Relaxed structures: P63/mmc PtSn(10-10) on R3m InSe(0001)

4 cells of PtSn(10-10) on 6 of InSe(0001), with [1-210] along [1-210]; the film is strained by −2.6% and −4.4% in the plane and +4.0% along its normal. The learned potential PET-MAD placed the film on the substrate, for up to three pairs of terminations. DFT then relaxed up to 6 Å on each side of the interface, with the rest of the substrate held and the rest of the film rigid, and the same atoms of each slab alone.

The interface (36 In, 32 Pt, 36 Se and 32 Sn atoms), relaxed in r2SCAN+rVV10:
136
Lattice="4.022 0 0 0 20.8989 0 0 0 51.84" pbc="T T F"
Se 0.005 0.006 6.691
Se 2.016 3.489 6.691
Se 0.005 6.972 6.691
Se 2.016 10.455 6.691
Se 0.005 13.938 6.691
Se 2.016 17.422 6.691
In 0.005 2.328 7.964
In 2.016 5.812 7.964
In 0.005 9.295 7.964
In 2.016 12.778 7.964
In 0.005 16.261 7.964
In 2.016 19.744 7.964
In 0 2.322 10.76
In 2.011 5.805 10.76
In 0 9.288 10.76
In 2.011 12.772 10.76
In 0 16.255 10.76
In 2.011 19.738 10.76
Se 0 0 12.03
Se 2.011 3.483 12.03
Se 0 6.966 12.03
Se 2.011 10.45 12.03
Se 0 13.933 12.03
Se 2.011 17.416 12.03
Se 0 2.322 15.134
Se 2.011 5.805 15.134
Se 0 9.288 15.134
Se 2.011 12.772 15.134
Se 0 16.255 15.134
Se 2.011 19.738 15.134
In 2.011 1.161 16.404
In 0 4.644 16.404
In 2.011 8.127 16.404
In 0 11.611 16.404
In 2.011 15.094 16.404
In 0 18.577 16.404
In 2.011 1.161 19.192
In 0 4.644 19.192
In 2.011 8.127 19.192
In 0 11.611 19.192
In 2.011 15.094 19.192
In 0 18.577 19.192
Se 0 2.322 20.463
Se 2.011 5.805 20.463
Se 0 9.288 20.463
Se 2.011 12.772 20.463
Se 0 16.255 20.463
Se 2.011 19.738 20.463
Se 2.011 1.161 23.567
Se 0 4.644 23.567
Se 2.011 8.127 23.567
Se 0 11.611 23.567
Se 2.011 15.094 23.567
Se 0 18.577 23.567
In 4.021 0.006 24.818
In 0 6.965 24.824
In 2.012 10.447 24.815
In 0 13.934 24.84
In 2.011 17.414 24.821
In 2.011 3.488 24.853
In 4.017 0.057 27.591
In 4.017 6.941 27.597
In 2.009 10.418 27.585
In 4.019 13.965 27.639
In 2.007 17.352 27.604
In 2.009 3.497 27.66
Se 4.016 18.581 28.835
Se 2.006 1.149 28.916
Se 4.019 4.654 28.948
Se 2.006 8.12 28.864
Se 4.019 11.602 28.866
Se 2.008 15.086 28.967
Sn 3.861 2.278 31.693
Sn 3.862 7.457 31.727
Sn 3.84 12.709 31.78
Sn 3.84 17.927 31.799
Pt 1.824 14.024 32.937
Pt 1.825 16.604 32.921
Pt 1.84 0.95 32.966
Pt 1.855 3.577 32.959
Pt 1.855 6.154 32.97
Pt 1.844 8.793 32.97
Pt 1.834 11.376 32.967
Pt 1.832 19.263 32.953
Sn 3.863 4.856 34.212
Sn 3.85 10.083 34.209
Sn 3.837 15.319 34.206
Sn 3.848 20.558 34.2
Sn 1.837 2.261 35.318
Sn 1.837 7.474 35.32
Sn 1.835 12.713 35.316
Sn 1.835 17.925 35.308
Pt 3.848 0.946 36.597
Pt 3.847 3.558 36.606
Pt 3.847 6.174 36.6
Pt 3.848 8.787 36.599
Pt 3.846 11.401 36.596
Pt 3.847 14.014 36.604
Pt 3.847 16.623 36.602
Pt 3.846 19.235 36.593
Sn 1.836 4.868 37.906
Sn 1.836 10.093 37.906
Sn 1.836 15.317 37.906
Sn 1.836 20.542 37.906
Sn 3.846 2.255 39.021
Sn 3.846 7.48 39.021
Sn 3.846 12.705 39.021
Sn 3.846 17.929 39.021
Pt 1.833 0.949 40.308
Pt 1.834 3.562 40.313
Pt 1.833 6.173 40.308
Pt 1.834 8.787 40.313
Pt 1.833 11.398 40.308
Pt 1.834 14.012 40.313
Pt 1.833 16.623 40.308
Pt 1.834 19.236 40.313
Sn 3.846 4.871 41.598
Sn 3.846 10.096 41.598
Sn 3.846 15.32 41.598
Sn 3.846 20.545 41.598
Sn 1.834 2.254 42.704
Sn 1.834 7.479 42.704
Sn 1.834 12.704 42.704
Sn 1.834 17.928 42.704
Pt 3.843 0.972 43.967
Pt 3.844 3.551 43.96
Pt 3.843 6.196 43.967
Pt 3.844 8.776 43.96
Pt 3.843 11.421 43.967
Pt 3.844 14 43.96
Pt 3.843 16.646 43.967
Pt 3.844 19.225 43.96
Sn 1.835 4.867 45.205
Sn 1.835 10.092 45.205
Sn 1.835 15.317 45.205
Sn 1.835 20.541 45.205

The strained slab of P63/mmc PtSn(10-10) alone (32 Pt and 32 Sn atoms), relaxed in r2SCAN+rVV10:
64
Lattice="4.022 0 0 0 20.8989 0 0 0 26.88" pbc="T T F"
Sn 3.843 2.254 6.656
Sn 3.843 7.479 6.656
Sn 3.843 12.703 6.656
Sn 3.843 17.928 6.656
Pt 1.832 0.936 7.937
Pt 1.831 3.572 7.936
Pt 1.832 6.16 7.937
Pt 1.831 8.797 7.936
Pt 1.832 11.385 7.936
Pt 1.831 14.022 7.936
Pt 1.832 16.61 7.937
Pt 1.831 19.246 7.936
Sn 3.843 4.865 9.185
Sn 3.843 10.09 9.185
Sn 3.843 15.314 9.185
Sn 3.843 20.539 9.185
Sn 1.833 2.253 10.287
Sn 1.832 7.478 10.287
Sn 1.832 12.703 10.287
Sn 1.832 17.927 10.287
Pt 3.844 0.948 11.574
Pt 3.843 3.556 11.577
Pt 3.843 6.173 11.574
Pt 3.843 8.781 11.577
Pt 3.843 11.398 11.574
Pt 3.843 14.006 11.577
Pt 3.843 16.622 11.574
Pt 3.843 19.23 11.577
Sn 1.833 4.865 12.882
Sn 1.833 10.089 12.882
Sn 1.833 15.314 12.882
Sn 1.833 20.539 12.882
Sn 3.843 2.252 13.997
Sn 3.843 7.477 13.997
Sn 3.843 12.701 13.997
Sn 3.843 17.926 13.997
Pt 1.83 0.946 15.284
Pt 1.831 3.559 15.29
Pt 1.83 6.17 15.284
Pt 1.831 8.784 15.29
Pt 1.83 11.395 15.284
Pt 1.831 14.008 15.29
Pt 1.83 16.62 15.284
Pt 1.831 19.233 15.29
Sn 3.843 4.868 16.575
Sn 3.843 10.092 16.575
Sn 3.843 15.317 16.575
Sn 3.843 20.542 16.575
Sn 1.83 2.251 17.68
Sn 1.83 7.476 17.68
Sn 1.83 12.7 17.68
Sn 1.83 17.925 17.68
Pt 3.84 0.969 18.943
Pt 3.841 3.548 18.936
Pt 3.84 6.193 18.943
Pt 3.841 8.773 18.936
Pt 3.84 11.418 18.943
Pt 3.841 13.997 18.936
Pt 3.84 16.643 18.943
Pt 3.841 19.222 18.936
Sn 1.832 4.864 20.181
Sn 1.832 10.089 20.181
Sn 1.832 15.313 20.181
Sn 1.832 20.538 20.181
